Relaxed structures: In0.0625Al0.9375Sb/In0.8125Ga0.1875As on GaSb(001)

Each layer is strained to the substrate's lattice, and an alloy is one quasirandom cell.

A superlattice of the two layers (Al22As24Ga5In21Sb24), relaxed in r2SCAN:
96
Lattice="8.6394 0 0 0 8.6394 0 0 0 36.4372" pbc="T T T"
Al 4.346 4.338 0.826
Al 8.611 4.339 0.796
Al 4.348 8.62 0.815
In 8.614 8.614 0.781
Sb 2.152 4.347 2.341
Sb 6.487 4.322 2.397
Sb 2.238 8.619 2.41
Sb 6.403 -0.001 2.466
Al 2.168 2.18 3.905
Al 6.473 2.178 3.965
Al 2.168 6.464 3.95
Al 6.472 6.463 3.969
Sb 0.016 2.161 5.487
Sb 4.305 2.169 5.5
Sb 0.005 6.48 5.504
Sb 4.315 6.472 5.517
Al 0.005 0.005 7.055
Al 4.314 0.005 7.055
Al 0.005 4.317 7.055
Al 4.314 4.317 7.056
Sb 2.16 0 8.619
Sb 6.479 0.002 8.61
Sb 2.167 4.321 8.607
Sb 6.472 4.319 8.599
Al 2.172 2.168 10.163
Al 6.467 2.168 10.16
Al 2.172 6.473 10.166
Al 6.467 6.473 10.163
Sb 0 2.228 11.678
Sb 4.319 2.158 11.736
Sb 0.001 6.412 11.687
Sb 4.318 6.482 11.745
Al 4.316 0.006 13.302
Al 0.004 4.315 13.299
Al 4.316 4.315 13.296
In 0.004 0.005 13.357
Sb 6.478 4.314 14.845
Sb 2.161 4.305 14.863
Sb 2.273 0.016 14.982
Sb 6.367 0.006 14.965
Al 2.195 6.444 16.446
Al 6.445 6.444 16.441
Al 2.196 2.197 16.505
Al 6.447 2.197 16.462
Sb 8.637 6.494 17.914
Sb 8.62 2.146 17.971
Sb 4.322 6.37 18.027
Sb 4.346 2.27 18.084
Ga 4.342 4.349 19.709
In 8.615 4.347 19.669
In 4.341 8.613 19.676
In 8.609 8.611 19.725
As 2.25 4.325 21.053
As 6.39 4.42 21.147
As 2.178 8.637 21.172
As 6.449 8.533 21.265
In 2.201 2.2 22.617
In 6.441 2.193 22.622
In 2.194 6.442 22.624
Ga 6.439 6.44 22.629
As 8.539 6.463 23.984
As 0.002 2.164 24.063
As 4.413 6.379 24.101
As 4.321 2.257 24.182
Ga 4.341 4.333 25.545
In 8.622 4.334 25.538
In 8.619 8.615 25.542
In 4.337 8.619 25.554
As 2.261 4.332 26.93
As 6.381 4.317 26.962
As 2.166 8.633 27.046
As 6.471 0.001 27.079
In 2.201 2.201 28.523
In 6.443 2.199 28.533
In 2.2 6.443 28.514
In 6.441 6.44 28.524
As 8.634 2.176 30
As 0.002 6.461 29.969
As 4.332 2.253 30.117
As 4.318 6.39 30.086
Ga 4.334 4.341 31.488
In 8.62 4.337 31.51
In 4.335 8.623 31.526
In 8.618 8.62 31.486
As 2.275 4.322 32.865
As 6.361 4.415 32.943
As 2.148 0.002 32.984
As 6.485 8.541 33.061
In 2.202 2.201 34.427
In 6.44 2.195 34.419
In 2.197 6.442 34.426
Ga 6.441 6.441 34.414
As 8.535 6.358 35.785
As 8.636 2.277 35.876
As 4.423 6.476 35.915
As 4.325 2.161 36.008
